Relaxed point defects in MgBeSn2As4 (I-4)

Each is one defect in a periodic cell, named by the atoms that it adds and removes. Nearby atoms may have rearranged, and its site needn't be the most stable one. Unless it was free, the lattice is the bulk crystal's, which may come from another functional.

One interstitial B atom (As24BBe6Mg6Sn12, charge -1), loosely relaxed in r2SCAN+rVV10:
49
Lattice="2.8934 -8.6802 -5.8646 2.8934 8.6802 -5.8646 8.6802 -2.8934 5.8646" pbc="T T T"
Be 5.776 -2.922 -8.848
As 4.458 -4.295 -7.578
As 7.085 -1.587 -7.473
As 4.476 1.653 -7.44
Sn 5.806 -5.821 -5.953
Mg 8.694 -2.813 -5.855
Sn 5.825 0.038 -5.858
Mg 2.903 2.922 -5.835
As 9.744 -6.576 -4.558
As 7.396 -4.491 -4.365
As 4.257 -1.441 -4.379
As 4.239 4.549 -4.353
As 4.218 -7.101 -4.32
As 13.207 -4.39 -4.287
As 9.976 -1.236 -4.237
As 7.441 1.325 -4.225
Sn 5.822 -8.679 -2.964
Be 2.897 -5.804 -2.993
Sn 5.745 -3.056 -2.979
Be 3.061 -0.212 -2.967
Sn 5.792 2.952 -2.962
Be 8.555 -5.76 -2.894
Sn 11.563 -2.862 -2.906
Be 8.548 -0.088 -2.796
Sn 11.502 2.697 -2.707
As 7.328 4.77 -1.795
As 4.233 1.275 -1.676
As 10.025 -10.355 -1.583
As 10.005 -4.566 -1.632
As 7.29 -1.51 -1.58
As 1.657 -1.304 -1.637
As 7.364 -7.103 -1.533
As 4.193 -4.604 -1.548
As 9.267 0.853 -0.741
Sn 8.638 3.293 -0.161
Mg 11.606 -5.883 -0.115
Sn 2.984 -2.829 -0.057
Mg 0.108 -0.023 -0.054
Mg 5.892 0.094 -0.146
Sn 8.788 -8.667 0.01
Sn 8.76 -3.002 0.014
Mg 5.846 -5.762 0.056
B 8.178 0.699 1.004
As 10.588 -1.856 1.512
As 4.594 -1.435 1.467
As 10.358 -7.326 1.571
As 7.175 -4.233 1.622
Be 5.863 -2.79 2.75
Sn 8.904 -0.373 2.815

One interstitial B atom (As24BBe6Mg6Sn12, charge -3), loosely relaxed in r2SCAN+rVV10:
49
Lattice="2.8934 -8.6802 -5.8646 2.8934 8.6802 -5.8646 8.6802 -2.8934 5.8646" pbc="T T T"
Be 5.791 -2.833 -8.825
As 4.475 -4.233 -7.571
As 4.544 1.653 -7.638
As 7.112 -1.58 -7.422
Mg 3.217 3.206 -6.11
Sn 5.882 -5.777 -5.955
Mg 8.718 -2.91 -5.858
Sn 5.755 0.106 -5.907
As 3.795 -0.921 -4.541
As 4.283 -7.083 -4.341
As 7.394 -4.472 -4.305
As 13.154 -4.419 -4.301
As 9.927 -1.257 -4.274
As 7.398 1.346 -4.259
As 2.462 1.486 -4.35
As 4.307 4.701 -4.344
As 9.745 -6.866 -4.135
Sn 5.376 -3.002 -3.4
Be 2.952 -5.76 -3.062
Sn 5.783 2.964 -2.956
Sn 5.864 -8.661 -2.925
Sn 11.49 -2.873 -2.904
Be 8.528 -5.647 -2.799
Be 8.412 -0.188 -2.831
Be 3.04 0.19 -2.723
Sn 11.595 2.771 -2.672
As 6.906 -1.538 -1.886
As 10.026 -10.256 -1.552
As 4.18 -4.546 -1.559
As 1.686 -1.169 -1.614
As 7.437 4.476 -1.564
As 7.322 -7.037 -1.463
As 9.859 -4.385 -1.495
As 4.461 1.282 -1.445
As 9.428 0.514 -0.838
Mg 11.59 -5.751 -0.142
Sn 3.075 -2.714 -0.053
Sn 8.362 -2.737 -0.071
Mg 0.065 0.016 -0.023
Mg 6.166 0.011 0.028
Sn 8.742 -8.626 0.05
Mg 5.79 -5.682 0.094
Sn 8.603 2.816 0.115
B 9.308 -0.882 0.772
As 10.387 -7.276 1.529
As 4.697 -1.498 1.607
As 7.184 -4.242 1.697
Sn 8.523 0.042 2.717
Be 5.865 -2.922 2.961

One interstitial B atom (As24BBe6Mg6Sn12, charge -2, atomic moments summing to 0.5 μB), loosely relaxed in r2SCAN+rVV10:
49
Lattice="2.8934 -8.6802 -5.8646 2.8934 8.6802 -5.8646 8.6802 -2.8934 5.8646" pbc="T T T"
Be 5.774 -2.835 -8.835
As 4.427 -4.209 -7.586
As 4.578 1.591 -7.606
As 7.133 -1.593 -7.455
Mg 3.254 3.19 -6.145
Sn 5.792 -5.786 -6
Mg 8.727 -2.876 -5.87
Sn 5.825 0.045 -5.881
As 4.248 -7.092 -4.353
As 7.331 -4.452 -4.367
As 4.102 -1.289 -4.442
As 2.474 1.46 -4.41
As 13.161 -4.411 -4.32
As 9.935 -1.248 -4.265
As 4.286 4.664 -4.334
As 9.724 -6.845 -4.155
As 7.423 1.358 -4.244
Be 2.934 -5.779 -3.071
Sn 5.569 -3.011 -3.127
Sn 5.849 -8.645 -2.938
Sn 11.509 -2.871 -2.919
Be 3.082 0.03 -2.904
Sn 5.795 2.966 -2.946
Be 8.501 -5.607 -2.824
Be 8.491 -0.139 -2.822
Sn 11.546 2.777 -2.674
As 7.014 -1.433 -1.764
As 1.67 -1.169 -1.662
As 9.994 -10.238 -1.556
As 4.138 -4.543 -1.554
As 7.436 4.481 -1.559
As 7.308 -7.014 -1.481
As 9.848 -4.348 -1.502
As 4.356 1.29 -1.539
As 9.474 0.555 -0.816
Mg 11.517 -5.777 -0.164
Mg 0.052 0.019 -0.064
Sn 8.722 -8.605 0.045
Sn 3.007 -2.7 -0.049
Sn 8.442 -2.698 0.005
Mg 5.98 0.078 0.039
Mg 5.794 -5.665 0.093
Sn 8.608 2.83 0.112
B 9.345 -0.792 0.828
As 10.352 -7.281 1.555
As 4.647 -1.509 1.602
As 7.177 -4.204 1.689
Sn 8.468 0.072 2.734
Be 5.843 -2.903 2.956

One interstitial B atom (As24BBe6Mg6Sn12, atomic moments summing to 0.6 μB), loosely relaxed in r2SCAN+rVV10:
49
Lattice="2.8934 -8.6802 -5.8646 2.8934 8.6802 -5.8646 8.6802 -2.8934 5.8646" pbc="T T T"
Be 5.768 -2.92 -8.839
Be 5.793 2.86 -8.823
As 4.466 -4.299 -7.56
As 7.071 -1.594 -7.472
As 4.465 1.637 -7.43
Sn 5.815 -5.828 -5.939
Mg 8.67 -2.821 -5.855
Sn 5.802 0.014 -5.855
Mg 2.906 2.905 -5.832
Mg 8.709 2.879 -5.813
As 9.75 -6.57 -4.596
As 7.394 -4.496 -4.354
As 4.248 -1.46 -4.357
As 4.22 -7.089 -4.307
As 13.209 -4.379 -4.285
As 4.218 4.534 -4.337
As 9.97 -1.257 -4.239
As 7.418 1.297 -4.229
Sn 5.804 -8.686 -2.953
Sn 5.759 -3.055 -2.965
Be 3.056 -0.217 -2.962
Sn 5.782 2.932 -2.968
Be 8.55 -5.781 -2.906
Sn 11.559 -2.875 -2.899
Be 8.546 -0.1 -2.813
Sn 11.61 2.829 -2.804
As 7.296 4.774 -1.809
As 10.038 -10.313 -1.622
As 10.014 -4.613 -1.64
As 7.325 -1.526 -1.552
As 1.667 -1.276 -1.561
As 4.245 1.256 -1.648
As 7.35 -7.102 -1.543
As 4.189 -4.591 -1.538
As 9.335 0.939 -0.845
Sn 8.632 3.349 -0.16
Mg 11.609 -5.897 -0.092
Mg 5.915 0.068 -0.138
Sn 8.743 -8.687 -0.014
Sn 8.791 -3.04 0.012
Sn 2.991 -2.857 -0.008
Mg 0.07 0.029 -0.033
B 8.248 0.774 0.938
As 10.584 -1.866 1.514
As 4.591 -1.427 1.478
As 10.321 -7.372 1.59
As 7.136 -4.251 1.621
Be 5.848 -2.781 2.772
Sn 8.926 -0.326 2.773

One interstitial B atom (As24BBe6Mg6Sn12, charge +2, atomic moments summing to 0.5 μB), loosely relaxed in r2SCAN+rVV10:
49
Lattice="2.8934 -8.6802 -5.8646 2.8934 8.6802 -5.8646 8.6802 -2.8934 5.8646" pbc="T T T"
Mg 5.739 -0.17 -11.588
Be 5.95 -2.838 -8.819
As 4.411 -4.199 -7.699
As 7.113 -1.565 -7.397
As 4.521 1.762 -7.369
Mg 8.697 -2.899 -5.88
Sn 5.769 0.04 -5.856
Mg 8.667 2.88 -5.863
Sn 5.673 -5.808 -5.846
Mg 2.874 2.963 -5.804
As 7.327 -4.456 -4.372
As 9.903 -1.198 -4.367
As 4.111 -7.159 -4.251
As 4.171 -1.334 -4.316
As 7.359 1.34 -4.27
As 4.235 4.537 -4.322
As 10.207 -7.029 -4.07
As 12.888 -4.604 -4.012
Be 8.506 -5.821 -3.05
Be 8.657 0.045 -2.953
Sn 5.809 -8.677 -2.918
Be 2.923 -5.735 -2.949
Sn 5.812 -2.859 -2.931
Sn 11.544 -2.574 -2.906
Be 2.922 -0.062 -2.896
Sn 5.74 2.904 -2.939
B 11.541 -5.829 -2.797
As 10.02 -4.49 -1.865
As 7.365 -7.045 -1.585
As 4.256 -4.486 -1.596
As 10.026 1.261 -1.612
As 7.336 4.525 -1.639
As 1.573 -1.282 -1.516
As 7.432 -1.282 -1.538
As 4.186 1.308 -1.531
As 9.928 -10.473 -1.441
Sn 8.664 2.895 -0.157
Mg 11.584 -5.763 -0.079
Sn 8.703 -8.642 -0.04
Sn 8.706 -2.969 0.012
Sn 2.985 -2.868 -0.021
Mg 5.862 0.085 0.048
As 10.336 -7.341 1.521
As 10.392 -1.696 1.533
As 7.09 -4.255 1.579
As 4.564 -1.522 1.576
Sn 8.736 -5.792 2.93
Be 5.798 -2.904 2.886
Sn 8.695 -0.349 2.98

One interstitial F atom (As24Be6FMg6Sn12, charge +1), loosely relaxed in r2SCAN+rVV10:
49
Lattice="2.8934 -8.6802 -5.8646 2.8934 8.6802 -5.8646 8.6802 -2.8934 5.8646" pbc="T T T"
F 5.808 1.492 -9.998
Be 5.831 -2.818 -8.931
Be 5.435 2.596 -8.941
As 4.473 -4.072 -7.6
As 7.115 -1.506 -7.561
As 4.308 1.561 -7.321
Sn 5.943 -5.766 -6.4
Mg 8.55 -2.955 -5.927
Sn 5.781 -0.006 -5.89
Mg 2.914 -3.023 -5.823
Sn 11.551 -0.066 -5.749
Mg 2.926 -8.451 -5.635
As 7.47 1.27 -4.378
As 13.162 -4.428 -4.336
As 9.893 -1.45 -4.268
As 4.197 -1.385 -4.326
As 4.23 4.511 -4.336
As 7.264 -4.716 -4.155
As 5.268 -6.281 -4.002
Sn 5.905 2.917 -3.088
Be 2.887 -0.058 -3.003
Be 8.684 -0.039 -2.965
Sn 6.063 -8.664 -2.917
Sn 11.523 -2.98 -2.872
Be 8.735 5.793 -2.867
Be 8.794 -5.889 -2.834
Sn 5.724 -2.918 -2.839
Sn 11.565 2.982 -2.823
As 4.386 1.195 -1.814
As 4.063 -4.593 -1.634
As 7.391 -1.322 -1.576
As 9.959 1.299 -1.582
As 7.336 4.516 -1.575
As 10.041 -10.265 -1.49
As 10.004 -4.579 -1.48
As 7.492 -7.09 -1.438
As 1.593 -1.131 -1.444
Mg 5.782 -5.749 -0.06
Sn 2.948 -2.858 -0.025
Sn 8.668 -2.927 0.024
Mg 5.832 0.004 -0.033
Sn 8.666 2.915 -0.022
Mg 11.495 0.065 0.052
As 7.047 -4.21 1.608
As 4.637 -1.615 1.555
As 10.281 -1.598 1.574
As 7.086 1.573 1.558
As 10.2 -7.343 1.662
Sn 8.662 -0.023 2.901

One interstitial F atom (As24Be6FMg6Sn12, atomic moments summing to 0.6 μB), loosely relaxed in r2SCAN+rVV10:
49
Lattice="2.8934 -8.6802 -5.8646 2.8934 8.6802 -5.8646 8.6802 -2.8934 5.8646" pbc="T T T"
Mg 5.705 0.172 -11.54
Be 5.344 2.274 -9.326
Be 5.832 -2.94 -8.781
As 4.527 -4.186 -7.396
As 7.128 -1.621 -7.43
As 4.468 1.545 -7.376
Sn 5.967 -5.729 -5.878
Mg 8.764 -2.839 -5.864
Mg 2.944 2.928 -5.859
Mg 2.977 -2.858 -5.825
Sn 5.86 0.006 -5.833
F 13.272 -1.533 -4.503
As 4.525 -7.1 -4.252
As 7.511 -4.396 -4.251
As 10.05 -1.29 -4.281
As 7.49 1.347 -4.31
As 4.256 4.481 -4.283
As 13.224 -4.55 -4.249
As 4.254 -1.287 -4.241
Be 8.757 0.011 -2.962
Sn 5.93 -8.758 -2.87
Be 8.711 -5.799 -2.93
Sn 11.58 -2.964 -2.892
Sn 5.851 -2.875 -2.867
Be 2.925 0.036 -2.898
Sn 5.885 2.912 -2.943
As 4.117 -4.469 -1.691
As 10.015 -10.246 -1.644
As 7.395 -7.044 -1.559
As 7.454 -1.248 -1.558
As 4.307 1.303 -1.587
As 10.038 1.298 -1.572
As 7.436 4.526 -1.561
As 10.002 -4.55 -1.524
As 1.587 -1.176 -1.477
Mg 5.761 -5.707 -0.075
Sn 8.751 -8.605 0.013
Sn 2.96 -2.86 0.016
Sn 8.74 -2.876 0.013
Mg 5.864 0.014 0.005
Sn 8.726 2.893 0.006
As 10.35 -7.279 1.62
As 7.119 -4.215 1.552
As 4.613 -1.592 1.574
As 10.357 -1.556 1.577
As 7.119 1.592 1.587
Be 5.865 -2.92 2.91
Sn 8.739 0.012 2.928
Sn 8.729 -5.727 2.993

One interstitial F atom (As64Be16FMg16Sn32, charge -1), loosely relaxed in r2SCAN+rVV10:
129
Lattice="11.5736 11.5736 0 -11.5736 11.5736 0 0 11.5736 11.7293" pbc="T T T"
Mg -5.774 5.787 0.005
Mg 0.019 5.788 0.005
Sn 2.953 8.617 0.005
Sn -2.882 8.672 0.002
Sn 8.69 8.701 0.013
Mg -5.769 11.58 0.004
Sn -8.701 14.442 0.009
Sn -2.913 14.531 0.026
Sn 2.895 14.456 0.005
Sn 8.687 14.456 0.002
Mg 0.011 17.355 0.004
Sn 2.896 20.236 0.011
Mg -5.526 17.215 0.167
F -4.203 16.206 1.217
As -1.278 4.208 1.567
As -4.501 7.366 1.587
As 1.284 7.371 1.584
As -7.068 10.001 1.563
As -1.275 10.001 1.565
As 4.497 10.021 1.57
As -10.31 13.131 1.592
As -4.499 13.141 1.587
As 7.075 13.148 1.589
As 1.278 13.151 1.587
As -7.14 15.768 1.578
As -1.223 15.776 1.588
As 4.506 15.784 1.569
As 1.273 18.939 1.59
As -4.532 19.102 1.624
As -1.259 21.578 1.576
Sn -2.969 17.331 2.842
Be 0.003 2.902 2.94
Sn 2.884 5.788 2.936
Be -5.786 8.696 2.933
Be 0.007 8.698 2.928
Sn -2.892 11.576 2.928
Sn 2.889 11.58 2.934
Be -5.798 14.479 2.931
Be 0.027 14.483 2.944
Be 5.79 14.476 2.935
Sn 2.89 17.358 2.938
Sn 8.687 17.357 2.939
Sn -2.883 23.141 2.946
Sn 2.891 23.139 2.947
Be 5.766 8.774 2.973
Be -0.006 20.255 2.959
As -1.293 7.388 4.289
As -4.458 9.954 4.294
As 1.325 9.957 4.301
As -7.094 13.167 4.299
As -1.301 13.179 4.29
As 4.486 13.175 4.299
As -10.245 15.74 4.301
As -4.476 15.736 4.313
As 1.333 15.744 4.318
As 7.112 15.737 4.299
As -1.323 18.932 4.269
As -7.093 18.969 4.291
As 4.483 18.964 4.292
As -4.452 21.538 4.327
As 1.328 21.516 4.308
As -1.301 24.75 4.304
Mg -2.87 8.692 5.854
Sn 0.003 11.566 5.87
Mg -8.667 14.462 5.871
Mg -2.882 14.479 5.859
Mg 2.909 14.463 5.875
Sn 5.794 17.349 5.87
Sn -5.777 17.352 5.866
Sn 0.012 17.374 5.868
Mg -2.852 20.235 5.859
Mg 2.91 20.245 5.884
Mg -8.664 20.256 5.87
Sn -5.769 23.137 5.876
Sn 0.013 23.128 5.877
Sn 5.787 23.12 5.875
Mg -2.88 26.041 5.876
Sn 0.016 28.916 5.868
As -4.174 12.893 7.419
As 1.611 12.889 7.439
As 4.169 16.045 7.447
As -7.402 16.053 7.448
As -1.608 16.056 7.44
As -9.961 18.683 7.434
As -4.172 18.679 7.429
As 7.404 18.695 7.408
As -4.164 24.448 7.431
As 1.62 24.458 7.439
As -1.591 27.616 7.442
As -1.61 10.259 7.455
As 1.637 18.664 7.464
As -7.396 21.835 7.452
As -1.607 21.822 7.456
As 4.189 21.806 7.475
Be 8.696 17.383 8.746
Be -2.897 11.593 8.791
Sn 5.789 14.45 8.766
Sn -5.787 14.464 8.792
Sn 0.001 14.48 8.793
Be -8.681 17.371 8.8
Be -2.889 17.374 8.797
Be 2.948 17.379 8.847
Sn 5.789 20.209 8.84
Sn -5.778 20.252 8.799
Sn 0.019 20.253 8.807
Be 2.901 23.145 8.803
Be -8.676 23.158 8.806
Be -2.867 23.161 8.811
Sn -0.007 26.018 8.815
Sn -0.009 31.815 8.813
As -4.177 27.621 10.016
As 7.378 21.865 10.144
As -1.567 12.852 10.153
As -4.201 16.07 10.155
As 1.593 16.069 10.158
As -7.354 18.635 10.163
As -1.563 18.633 10.164
As -9.986 21.85 10.158
As 1.625 21.828 10.179
As -4.197 21.861 10.158
As -7.357 24.426 10.162
As -1.581 24.43 10.191
As 4.219 24.422 10.164
As 1.586 27.643 10.153
As -1.589 30.204 10.172
As 4.337 18.525 10.267
Mg -11.565 23.145 11.723
Mg 0.024 23.143 11.717
Mg 5.807 23.148 11.728

One interstitial Ni atom (As24Be6Mg6NiSn12, charge +2, atomic moments summing to 1.5 μB), loosely relaxed in r2SCAN+rVV10:
49
Lattice="2.8934 -8.6802 -5.8646 2.8934 8.6802 -5.8646 8.6802 -2.8934 5.8646" pbc="T T T"
Be 5.784 -2.916 -8.863
Sn 8.484 -0.056 -8.8
As 4.471 1.607 -7.459
As 4.535 -4.126 -7.394
As 7.004 -1.669 -7.409
Sn 5.825 -5.789 -5.862
Mg 8.671 -2.917 -5.907
Sn 5.756 0.007 -5.865
Mg 2.925 2.926 -5.893
Mg 2.906 -2.888 -5.848
Mg 2.923 8.571 -5.838
Sn 11.565 -0.054 -5.698
As 7.449 1.302 -4.364
As 4.133 -7.084 -4.345
As 7.408 -4.458 -4.29
As 13.118 -4.527 -4.3
As 4.172 -1.297 -4.281
As 4.245 4.507 -4.331
As 10.014 -7.037 -4.21
As 9.908 -1.391 -4.249
Ni 8.932 -8.937 -3.166
Sn 5.816 -2.851 -2.955
Be 8.665 -0.002 -2.951
Sn 5.836 2.892 -3.011
Be 2.89 -5.799 -2.948
Be 8.695 -5.677 -2.923
Sn 11.569 -2.925 -2.907
Be 2.923 0.03 -2.946
As 7.523 -7.336 -1.757
As 4.303 -4.555 -1.642
As 1.605 -1.27 -1.614
As 7.366 -1.249 -1.552
As 4.238 1.321 -1.603
As 10.011 1.265 -1.617
As 7.357 4.516 -1.616
As 10.006 -10.291 -1.527
As 9.995 -4.493 -1.517
Mg 5.913 -5.854 -0.094
Sn 2.922 -2.952 -0.144
Sn 8.684 2.884 -0.108
Sn 8.7 -2.845 0.006
Mg 5.768 0.032 -0.025
As 7.076 -4.2 1.521
As 10.302 -7.342 1.603
As 4.394 -1.606 1.619
As 10.33 -1.546 1.571
Sn 8.674 -5.757 2.919
Be 5.798 -2.906 2.899
Sn 8.815 0.04 2.977

One interstitial Ni atom (As24Be6Mg6NiSn12, charge +4), loosely relaxed in r2SCAN+rVV10:
49
Lattice="2.8934 -8.6802 -5.8646 2.8934 8.6802 -5.8646 8.6802 -2.8934 5.8646" pbc="T T T"
Be 5.718 -2.924 -8.784
Be 5.751 2.913 -8.811
Sn 8.607 -0.047 -8.741
As 4.48 -4.366 -7.419
As 7.047 -1.678 -7.39
As 4.48 1.632 -7.443
Mg 8.689 -2.888 -5.861
Sn 5.799 0.047 -5.883
Sn 11.498 0.008 -5.865
Sn 5.763 -5.81 -5.551
As 7.487 1.348 -4.367
As 13.198 -4.506 -4.276
As 4.187 -1.26 -4.335
As 9.939 -1.314 -4.28
As 4.074 -7.19 -4.226
As 7.427 -4.404 -4.222
As 4.303 4.524 -4.223
Ni 2.688 3.184 -3.229
Sn 11.609 -2.856 -2.98
Be 2.861 -0.047 -2.961
Be 8.695 0.041 -2.97
Be 8.639 -5.801 -2.923
Sn 5.747 -2.844 -2.945
Sn 6.016 2.952 -2.944
As 3.946 1.671 -1.81
As 10.025 -4.478 -1.672
As 9.871 -10.349 -1.554
As 7.333 -7.084 -1.601
As 4.211 -4.507 -1.627
As 1.51 -1.245 -1.635
As 7.288 -1.155 -1.649
As 9.986 1.34 -1.631
As 7.464 4.623 -1.554
Sn 2.863 -2.867 -0.182
Sn 8.679 -2.813 -0.196
Mg 5.849 -5.686 -0.052
Mg 11.538 0.03 -0.11
Mg 11.505 -5.714 0.026
Mg 5.63 0.026 -0.045
Sn 8.71 2.92 -0.02
Mg 11.525 5.759 -0.025
As 10.29 -7.389 1.512
As 7.189 -4.076 1.521
As 4.368 -1.59 1.539
As 6.974 1.642 1.485
As 10.205 -1.539 1.65
Sn 8.696 -5.782 2.842
Be 5.773 -2.862 2.781
Sn 8.423 -0.016 2.909

One interstitial Ni atom (As24Be6Mg6NiSn12, charge +1, atomic moments summing to 0.8 μB), loosely relaxed in r2SCAN+rVV10:
49
Lattice="2.8934 -8.6802 -5.8646 2.8934 8.6802 -5.8646 8.6802 -2.8934 5.8646" pbc="T T T"
Be 5.775 -2.909 -8.851
Sn 8.559 -0.037 -8.817
As 4.471 1.61 -7.467
As 4.498 -4.144 -7.424
As 7.03 -1.646 -7.435
Sn 5.801 -5.777 -5.868
Mg 2.9 -2.885 -5.86
Mg 8.67 -2.909 -5.909
Sn 5.77 0.011 -5.877
Mg 2.909 2.909 -5.894
Mg 2.955 8.551 -5.84
Sn 11.608 -0.083 -5.742
As 7.434 1.322 -4.357
As 4.143 -7.093 -4.341
As 13.119 -4.521 -4.305
As 7.39 -4.44 -4.294
As 9.916 -1.367 -4.269
As 4.166 -1.284 -4.293
As 4.212 4.488 -4.329
As 9.965 -7.002 -4.209
Ni 8.997 -8.952 -3.131
Be 2.899 -5.793 -2.954
Sn 5.798 -2.842 -2.954
Be 8.663 0.005 -2.961
Sn 5.816 2.897 -2.992
Be 8.678 -5.662 -2.922
Sn 11.56 -2.914 -2.923
Be 2.915 0.027 -2.938
As 7.52 -7.283 -1.7
As 4.311 -4.569 -1.634
As 1.639 -1.312 -1.595
As 7.361 -1.235 -1.558
As 4.231 1.316 -1.585
As 10.006 1.269 -1.62
As 7.36 4.512 -1.613
As 10.025 -10.36 -1.507
As 9.984 -4.476 -1.522
Mg 5.942 -5.868 -0.098
Sn 2.952 -2.991 -0.099
Sn 8.667 2.869 -0.09
Sn 8.686 -2.841 0.01
Mg 5.776 0.036 0.009
As 7.065 -4.195 1.532
As 10.306 -7.346 1.593
As 4.43 -1.598 1.592
As 10.321 -1.553 1.573
Sn 8.679 -5.761 2.911
Be 5.781 -2.888 2.889
Sn 8.748 0.011 2.955

One interstitial Ni atom (As24Be6Mg6NiSn12, charge +3, atomic moments summing to 2.1 μB), loosely relaxed in r2SCAN+rVV10:
49
Lattice="2.8934 -8.6802 -5.8646 2.8934 8.6802 -5.8646 8.6802 -2.8934 5.8646" pbc="T T T"
Be 5.772 -2.918 -8.859
Sn 8.481 -0.055 -8.806
As 4.483 1.602 -7.473
As 4.553 -4.154 -7.401
As 6.984 -1.66 -7.419
Mg 8.665 -2.908 -5.912
Mg 2.93 2.932 -5.898
Sn 5.842 -5.797 -5.822
Mg 2.903 -2.898 -5.849
Sn 5.757 0.017 -5.842
Mg 2.926 8.562 -5.844
Sn 11.563 -0.06 -5.699
As 7.464 1.314 -4.372
As 4.126 -7.091 -4.349
As 13.118 -4.525 -4.298
As 7.422 -4.442 -4.282
As 9.898 -1.389 -4.255
As 4.167 -1.302 -4.29
As 4.247 4.506 -4.334
As 9.997 -7.036 -4.201
Ni 8.934 -8.948 -3.17
Be 2.892 -5.786 -2.951
Sn 5.857 2.908 -3.015
Be 8.693 -5.67 -2.899
Sn 5.805 -2.853 -2.947
Sn 11.564 -2.916 -2.914
Be 2.919 0.028 -2.935
Be 8.666 0.004 -2.949
As 7.535 -7.356 -1.77
As 4.301 -4.561 -1.641
As 1.609 -1.278 -1.618
As 7.372 -1.255 -1.564
As 4.233 1.341 -1.635
As 10.005 1.269 -1.623
As 7.369 4.516 -1.605
As 9.999 -10.306 -1.524
As 9.992 -4.476 -1.523
Mg 5.937 -5.856 -0.116
Sn 2.929 -2.952 -0.146
Sn 8.679 2.876 -0.086
Sn 8.698 -2.84 0.035
Mg 5.759 0.036 -0.021
As 7.07 -4.207 1.521
As 10.3 -7.346 1.595
As 4.387 -1.606 1.617
As 10.337 -1.528 1.569
Sn 8.676 -5.756 2.911
Be 5.795 -2.907 2.893
Sn 8.798 0.026 2.993

One interstitial Ni atom (As64Be16Mg16NiSn32), relaxed in r2SCAN+rVV10:
129
Lattice="11.5736 11.5736 0 -11.5736 11.5736 0 0 11.5736 11.7293" pbc="T T T"
Mg -5.779 5.791 0
Mg 0.012 5.794 0
Sn -2.893 8.668 0.002
Sn 2.896 8.669 0.001
Mg -5.783 11.575 0.007
Mg 5.785 11.587 0.008
Sn -2.885 14.441 0.004
Sn -8.682 14.455 0.007
Mg -0.024 17.381 0.021
Sn 2.893 20.238 0.011
As -1.287 4.219 1.558
As -4.516 7.37 1.586
As 1.276 7.371 1.586
As -7.082 10.003 1.568
As -1.288 9.998 1.563
As 4.493 10.007 1.562
As -10.309 13.148 1.583
As 1.281 13.141 1.582
As -4.514 13.153 1.589
As 7.045 13.182 1.578
As -1.259 15.74 1.562
As -7.069 15.792 1.556
As 4.494 15.789 1.557
As 1.266 18.944 1.594
As -4.551 18.956 1.594
As -1.3 21.601 1.551
Ni -2.45 19.706 2.385
Be -0.003 2.916 2.926
Sn 2.897 5.796 2.934
Be -5.797 8.698 2.932
Be -0.005 8.696 2.933
Be 5.762 8.717 2.937
Sn -2.898 11.573 2.94
Sn 2.893 11.576 2.941
Sn 8.669 11.622 2.933
Be 0.009 14.449 2.935
Be -5.795 14.486 2.929
Be 5.772 14.496 2.934
Sn 2.892 17.368 2.93
Sn 8.675 17.365 2.935
Be -0.034 20.254 2.932
Sn 2.875 23.148 2.948
Sn -2.856 17.288 2.961
As -1.311 7.396 4.291
As -4.469 9.955 4.298
As 1.321 9.956 4.296
As -7.096 13.186 4.289
As -1.309 13.176 4.298
As 4.485 13.18 4.295
As -10.244 15.745 4.286
As -4.48 15.736 4.315
As 1.347 15.715 4.279
As 7.103 15.749 4.296
As -7.099 18.979 4.299
As 4.472 18.971 4.293
As -4.447 21.536 4.279
As 1.296 21.527 4.293
As -1.305 24.779 4.3
As -1.257 18.993 4.378
Mg -2.89 8.683 5.866
Mg 2.899 8.692 5.869
Sn 0.005 11.559 5.869
Mg -8.674 14.473 5.864
Mg -2.883 14.469 5.872
Mg 2.915 14.461 5.876
Mg 8.677 14.473 5.866
Sn -11.569 17.347 5.856
Sn 0.043 17.296 5.878
Sn -5.792 17.362 5.874
Sn 5.78 17.352 5.867
Mg -2.89 20.278 5.881
Mg 2.881 20.257 5.857
Sn -5.782 23.128 5.866
Sn -0.004 23.141 5.866
Sn 5.781 23.138 5.863
As -1.619 10.26 7.448
As -4.188 12.894 7.424
As 1.606 12.89 7.431
As -9.96 18.674 7.415
As -4.18 18.687 7.427
As 1.621 18.669 7.437
As 7.385 18.682 7.424
As 4.152 21.837 7.438
As -4.182 24.464 7.428
As 1.605 24.469 7.425
As -1.615 27.615 7.437
As -1.615 16.041 7.458
As 4.168 16.049 7.459
As -7.413 16.051 7.453
As -7.407 21.838 7.456
As -1.62 21.847 7.461
Sn 0.004 8.678 8.782
Be -2.897 11.597 8.787
Be 2.889 11.59 8.802
Sn -0.001 14.463 8.813
Be -2.894 17.383 8.792
Be 2.902 17.378 8.816
Be 8.675 17.367 8.771
Sn -5.794 20.257 8.809
Sn -0.004 20.25 8.793
Sn 5.767 20.26 8.794
Be -2.902 23.166 8.803
Be 2.885 23.167 8.795
Sn -5.788 26.041 8.806
Sn -0.004 26.045 8.802
Sn 5.78 26.047 8.801
Be 2.88 28.95 8.803
As -4.2 16.082 10.148
As 7.35 21.89 10.135
As -4.181 27.64 10.15
As -1.563 30.194 10.115
As -1.58 12.845 10.17
As 1.589 16.072 10.16
As -7.363 18.633 10.165
As -1.57 18.637 10.161
As 4.233 18.632 10.181
As -9.985 21.848 10.152
As -4.205 21.863 10.161
As 1.586 21.855 10.15
As -7.359 24.423 10.166
As -1.566 24.416 10.159
As 4.21 24.429 10.16
As 1.564 27.662 10.167
Sn 8.655 20.221 11.638
Mg 0.024 11.573 11.707
Sn -2.895 14.468 11.728
Mg 0.01 23.143 11.728
Sn 2.885 26.037 11.727
Mg -5.742 28.922 11.726
